Relaxed structures: R-3m Ba3Nb2O8(0001) on Fm-3m ThO2(111)

3 cells of Ba3Nb2O8(0001) on 7 of ThO2(111), with [10-10] along [2-31]; the film is strained by +0.5% and +0.5% in the plane and −0.2% along its normal. The learned potential PET-MAD placed the film on the substrate, for up to three pairs of terminations. DFT then relaxed up to 6 Å on each side of the interface, with the rest of the substrate held and the rest of the film rigid, and the same atoms of each slab alone.

The interface (27 Ba, 18 Nb, 156 O and 42 Th atoms), relaxed in r2SCAN+rVV10:
243
Lattice="-1.9762 10.2688 0 -7.9049 -6.8458 0 0 0 53.76" pbc="T T F"
O -5.933 -3.422 6.936
O -7.909 0.001 6.936
O -3.957 0.001 6.936
O -0.005 0.001 6.936
O -5.933 3.424 6.936
O -1.981 3.424 6.936
O -3.957 6.847 6.936
Th -7.908 -2.283 7.672
Th -3.955 -2.283 7.672
Th -5.931 1.14 7.672
Th -1.979 1.14 7.672
Th -7.908 4.563 7.672
Th -3.955 4.563 7.672
Th -1.979 7.986 7.672
O -7.906 -4.561 8.512
O -5.93 -1.138 8.512
O -1.977 -1.138 8.512
O -7.906 2.284 8.512
O -3.954 2.284 8.512
O -5.93 5.707 8.512
O -1.977 5.707 8.512
O -7.905 -2.282 10.023
O -3.952 -2.282 10.023
O -5.928 1.141 10.023
O -1.976 1.14 10.023
O -7.905 4.563 10.023
O -3.952 4.563 10.023
O -1.976 7.986 10.023
Th -7.907 -4.564 10.841
Th -5.931 -1.141 10.841
Th -1.978 -1.141 10.841
Th -7.907 2.282 10.841
Th -3.955 2.282 10.841
Th -5.931 5.705 10.841
Th -1.978 5.705 10.841
O -5.929 -3.423 11.658
O -7.905 0 11.658
O -3.952 0 11.658
O 0 0 11.658
O -5.929 3.423 11.658
O -1.976 3.423 11.658
O -3.952 6.846 11.658
O -7.905 -4.564 13.271
O -5.929 -1.141 13.271
O -1.976 -1.141 13.271
O -7.905 2.282 13.271
O -3.952 2.282 13.271
O -5.929 5.705 13.271
O -1.976 5.705 13.271
Th -5.929 -3.423 14.078
Th -7.905 0 14.078
Th -3.952 0 14.078
Th 0 0 14.078
Th -5.929 3.423 14.078
Th -1.976 3.423 14.078
Th -3.952 6.846 14.078
O -7.905 -2.282 14.885
O -3.952 -2.282 14.885
O -5.929 1.141 14.885
O -1.976 1.141 14.885
O -7.905 4.564 14.885
O -3.952 4.564 14.885
O -1.976 7.987 14.885
O -5.929 -3.423 16.498
O -7.905 0 16.498
O -3.952 0 16.498
O 0 0 16.498
O -5.929 3.423 16.498
O -1.976 3.423 16.498
O -3.952 6.846 16.498
Th -7.905 -2.282 17.305
Th -3.952 -2.282 17.305
Th -5.929 1.141 17.305
Th -1.976 1.141 17.305
Th -7.905 4.564 17.305
Th -3.952 4.564 17.305
Th -1.976 7.987 17.305
O -7.905 -4.564 18.112
O -5.929 -1.141 18.112
O -1.976 -1.141 18.112
O -7.905 2.282 18.112
O -3.952 2.282 18.112
O -5.929 5.705 18.112
O -1.976 5.705 18.112
O -7.899 -2.282 19.731
O -3.954 -2.281 19.728
O -5.932 1.148 19.73
O -1.976 1.142 19.719
O -7.907 4.561 19.73
O -3.951 4.561 19.73
O -1.979 7.98 19.731
Th -7.911 -4.575 20.544
Th -5.917 -1.134 20.529
Th -1.977 -1.133 20.541
Th -7.918 2.289 20.535
Th -3.945 2.281 20.541
Th -5.929 5.703 20.522
Th -1.974 5.691 20.531
O -3.94 0.026 21.343
O -5.922 -3.427 21.353
O -7.9 0.002 21.352
O -0.029 -0.009 21.352
O -5.93 3.427 21.361
O -1.958 3.4 21.353
O -3.964 6.842 21.352
O -7.837 -4.587 22.95
O -5.898 -1.148 22.899
O -7.922 2.309 22.907
O -5.934 5.698 22.915
O -1.992 5.696 22.89
O -2.008 -1.189 22.957
O -3.978 2.335 22.955
Th -5.937 -3.443 23.704
Th -7.904 -0.003 23.695
Th -5.913 3.425 23.722
Th -3.962 6.853 23.708
Th -3.98 0.032 23.775
Th -1.938 3.436 23.787
Th -1.986 10.227 23.801
O -1.966 1.148 24.308
O -7.857 -2.236 24.473
O -6.018 1.165 24.502
O -1.954 7.888 24.539
O -4.061 -2.331 24.626
O -7.823 4.486 24.638
O -3.911 4.686 24.608
O -0.445 0.176 26.244
O -3.609 0.283 26.152
O -1.948 2.97 26.23
Nb -2.008 1.144 26.641
Ba -5.002 -1.574 27.102
Ba -2.655 5.251 27.108
Ba -7.97 3.285 27.166
O -7.653 -1.58 27.702
O -5.314 4.102 27.715
O -4.683 7.045 27.941
O -5.577 -4.153 27.984
O -6.494 1.188 28.136
O -1.562 7.566 28.188
O -2.126 1.046 28.497
Nb -5.824 5.692 28.512
Nb -7.821 0.002 28.63
O -4.404 -1.052 29.591
Ba -4.674 2.282 29.643
O -8.795 3.508 29.601
O -2.545 4.338 29.587
Ba -3.413 8.761 29.561
Ba -7.406 -3.364 29.855
O -5.754 5.383 30.305
O -7.649 -0.579 30.362
Nb -4.59 -1.093 31.426
Nb -8.517 3.473 31.424
Nb -2.606 4.636 31.419
O -6.933 -5.088 32.042
O -5.861 -2.272 32.041
O -2.906 -1.606 32.035
O -4.957 0.617 32.042
O -6.858 2.958 32.035
O -3.885 3.433 32.041
O -0.93 4.098 32.035
O -2.981 6.321 32.042
O -1.909 9.138 32.041
Ba -7.871 0.05 32.74
Ba -1.943 1.191 32.74
Ba -5.895 5.755 32.74
Ba -7.214 -3.372 34.123
Ba -5.238 2.333 34.123
Ba -3.262 8.038 34.123
O -4.176 -2.79 34.822
O -6.246 -0.577 34.819
O -3.299 0.107 34.829
O -0.318 0.564 34.819
O -8.128 1.774 34.822
O -2.2 2.915 34.822
O -7.251 4.671 34.829
O -4.27 5.128 34.819
O -1.323 5.812 34.829
Nb -4.576 -1.089 35.439
Nb -8.529 3.475 35.439
Nb -2.6 4.616 35.439
O -7.219 -3.366 36.686
O -5.243 2.338 36.686
O -3.267 8.043 36.686
Ba -7.865 0.052 36.981
Ba -1.936 1.193 36.981
Ba -5.888 5.757 36.981
O -4.585 -1.089 37.277
O -8.537 3.475 37.277
O -2.608 4.616 37.277
Nb -7.211 -3.37 38.523
Nb -5.235 2.335 38.523
Nb -3.259 8.04 38.523
O -5.541 -3.888 39.135
O -7.592 -1.665 39.142
O -1.663 -0.525 39.142
O -6.52 1.151 39.141
O -3.565 1.817 39.135
O -0.592 2.292 39.141
O -5.616 4.039 39.142
O -4.544 6.856 39.141
O -1.588 7.521 39.135
Ba -4.578 -1.091 39.84
Ba -8.53 3.473 39.84
Ba -2.602 4.614 39.84
Ba -7.873 0.051 41.223
Ba -1.944 1.192 41.223
Ba -5.897 5.756 41.223
O -6.811 -5.072 41.922
O -5.934 -2.175 41.929
O -2.953 -1.718 41.919
O -4.835 0.633 41.922
O -6.905 2.846 41.919
O -3.958 3.53 41.929
O -0.976 3.987 41.919
O -2.858 6.338 41.922
O -1.982 9.235 41.929
Nb -7.211 -3.37 42.528
Nb -5.235 2.335 42.528
Nb -3.259 8.04 42.528
O -7.89 0.047 43.753
O -1.962 1.187 43.753
O -5.914 5.751 43.753
Ba -4.561 -1.089 44.161
Ba -8.514 3.475 44.161
Ba -2.585 4.616 44.161
O -7.226 -3.368 44.371
O -5.25 2.337 44.371
O -3.274 8.041 44.371
Nb -7.87 0.048 45.597
Nb -1.941 1.189 45.597
Nb -5.894 5.753 45.597
O -4.659 -2.939 46.212
O -8.859 -1.382 46.224
O -2.93 -0.241 46.224
O -6.13 -0.095 46.2
O -0.201 1.046 46.2
O -8.612 1.625 46.212
O -2.683 2.766 46.212
O -6.883 4.323 46.224
O -4.154 5.61 46.2
Ba -7.203 -3.376 46.802
Ba -5.227 2.328 46.802
Ba -3.251 8.033 46.802

The strained slab of R-3m Ba3Nb2O8(0001) alone (27 Ba, 18 Nb and 72 O atoms), relaxed in r2SCAN+rVV10:
117
Lattice="-1.9762 10.2688 0 -7.9049 -6.8458 0 0 0 33.6" pbc="T T F"
Ba -4.568 -1.15 7.002
Ba -8.515 3.416 6.998
Ba -2.586 4.558 6.996
O -5.595 -4.394 7.411
O -3.622 1.305 7.415
O -1.642 7.013 7.402
O -7.099 -1.565 7.648
O -1.167 -0.424 7.629
O -6.856 1.454 7.636
O -0.927 2.593 7.617
O -5.121 4.141 7.62
O -4.878 7.16 7.633
Nb -7.885 0.021 8.188
Nb -1.95 1.159 8.18
Nb -5.902 5.721 8.181
O -4.659 -1.007 9.418
O -8.621 3.563 9.416
O -2.692 4.692 9.416
Ba -7.091 -3.464 9.635
Ba -5.105 2.26 9.635
Ba -3.132 7.958 9.636
O -8.167 0.108 10.011
O -2.2 1.243 10.007
O -6.161 5.783 10.008
Nb -4.568 -1.093 11.257
Nb -8.521 3.471 11.255
Nb -2.592 4.612 11.255
O -6.927 -5.096 11.86
O -5.856 -2.279 11.859
O -2.9 -1.614 11.853
O -4.951 0.609 11.86
O -6.852 2.95 11.853
O -3.879 3.426 11.859
O -0.924 4.091 11.853
O -2.975 6.314 11.86
O -1.903 9.131 11.859
Ba -7.865 0.042 12.558
Ba -1.937 1.183 12.558
Ba -5.889 5.747 12.558
Ba -7.208 -3.379 13.941
Ba -5.232 2.326 13.941
Ba -3.256 8.031 13.941
O -4.17 -2.797 14.64
O -6.24 -0.585 14.637
O -3.293 0.1 14.647
O -0.311 0.556 14.637
O -8.122 1.766 14.64
O -2.194 2.907 14.64
O -7.245 4.664 14.647
O -4.264 5.12 14.637
O -1.317 5.805 14.647
Nb -4.57 -1.096 15.257
Nb -8.523 3.468 15.257
Nb -2.594 4.609 15.257
O -7.213 -3.374 16.503
O -5.237 2.331 16.503
O -3.261 8.036 16.503
Ba -7.859 0.045 16.799
Ba -1.93 1.186 16.799
Ba -5.882 5.75 16.799
O -4.579 -1.096 17.095
O -8.531 3.468 17.095
O -2.602 4.609 17.095
Nb -7.205 -3.377 18.341
Nb -5.229 2.328 18.341
Nb -3.253 8.033 18.341
O -5.535 -3.896 18.953
O -7.586 -1.673 18.96
O -1.657 -0.532 18.96
O -6.514 1.144 18.959
O -3.559 1.809 18.953
O -0.586 2.285 18.959
O -5.61 4.032 18.96
O -4.538 6.849 18.959
O -1.582 7.514 18.953
Ba -4.572 -1.099 19.658
Ba -8.524 3.465 19.658
Ba -2.595 4.606 19.658
Ba -7.867 0.044 21.041
Ba -1.938 1.185 21.041
Ba -5.891 5.749 21.041
O -6.805 -5.079 21.74
O -5.928 -2.182 21.747
O -2.946 -1.726 21.737
O -4.829 0.625 21.74
O -6.899 2.838 21.737
O -3.952 3.523 21.747
O -0.97 3.979 21.737
O -2.852 6.33 21.74
O -1.976 9.228 21.747
Nb -7.205 -3.377 22.346
Nb -5.229 2.328 22.346
Nb -3.253 8.033 22.346
O -7.884 0.039 23.571
O -1.956 1.18 23.571
O -5.908 5.744 23.571
Ba -4.555 -1.097 23.979
Ba -8.508 3.467 23.979
Ba -2.579 4.608 23.979
O -7.22 -3.376 24.189
O -5.244 2.329 24.189
O -3.268 8.034 24.189
Nb -7.864 0.041 25.415
Nb -1.935 1.182 25.415
Nb -5.888 5.746 25.415
O -8.1 -5.807 26.018
O -4.653 -2.946 26.03
O -8.853 -1.389 26.042
O -2.924 -0.248 26.042
O -6.124 -0.102 26.018
O -8.606 1.618 26.03
O -2.677 2.759 26.03
O -6.877 4.316 26.042
O -4.148 5.602 26.018
Ba -7.197 -3.384 26.62
Ba -5.221 2.321 26.62
Ba -3.245 8.026 26.62
